CsTlAgTiF6 (F-43m)

CsTlAgTiF6 was modelled from Rb2AgTiF6 (Fm-3m; itself a randomly generated crystal) by replacing Rb by Tl, then replacing 50% of the Tl by Cs in an ordered pattern.

Method
Structure relaxed by PBE in the program VASP. Relaxed separately: the machine-learned potential SevenNet-l3i5.

Computing times, on virtual CPUs of a shared server
Method | k-points | One run
PBE (VASP) | 6×6×6 | 3.9 min on 2 CPUs
r2SCAN (VASP) | 6×6×6 | 7.3 min on 4 CPUs
SevenNet-l3i5 | n/a | under 1 s on 1 CPU
One run is the wall time to compute the 10-atom cell from scratch, at fixed geometry with those k-points, plus any analysis of its bands, orbitals and charges, which differs between methods.

The density of states is a broadened average over interpolated bands, and can be 20% or more from the value at the Fermi level itself. The orbitals' densities at the program's own Fermi level add up to more than the PBE density of states. Two such values in three are over 10% too low, and some by half. PBE often misses the gap of magnetic compounds like this one. The spins were started parallel, and another order may lie lower.

Structure
The crystal is cubic (F-43m). Its primitive cell in POSCAR format:
CsTlAgTiF6
1.0
-3.1871 -3.1871 4.5072
-3.1871 3.1871 4.5072
-6.3742 0 0
F Ti Cs Tl Ag
6 1 1 1 1
Direct
0.7808 0.2192 0.2192
0.2192 0.7808 0.7808
0.7808 0.7808 0.2192
0.7808 0.2192 0.7808
0.2192 0.7808 0.2192
0.2192 0.2192 0.7808
0 0 0
0.75 0.75 0.75
0.25 0.25 0.25
0.5 0.5 0.5

Properties
Method | Formation energy (eV/atom) | Spin moment per atom (μB) | Volume per atom (Å³) | Density of states within 0.4 eV of E_F (states/eV per atom)
PBE | −2.468 | 0.09 | 18.31 | 0.45
SevenNet-l3i5 | −2.544 | n/a | 21.82 | n/a

It has no band gap in PBE, and the states at the Fermi level are mainly Ti d. In GPAW, PBE gives a volume per atom of 18.73 Å³.

Stability
At 0 K, SevenNet-l3i5 finds it unstable, with imaginary vibration at the zone centre (down to 51i cm⁻¹).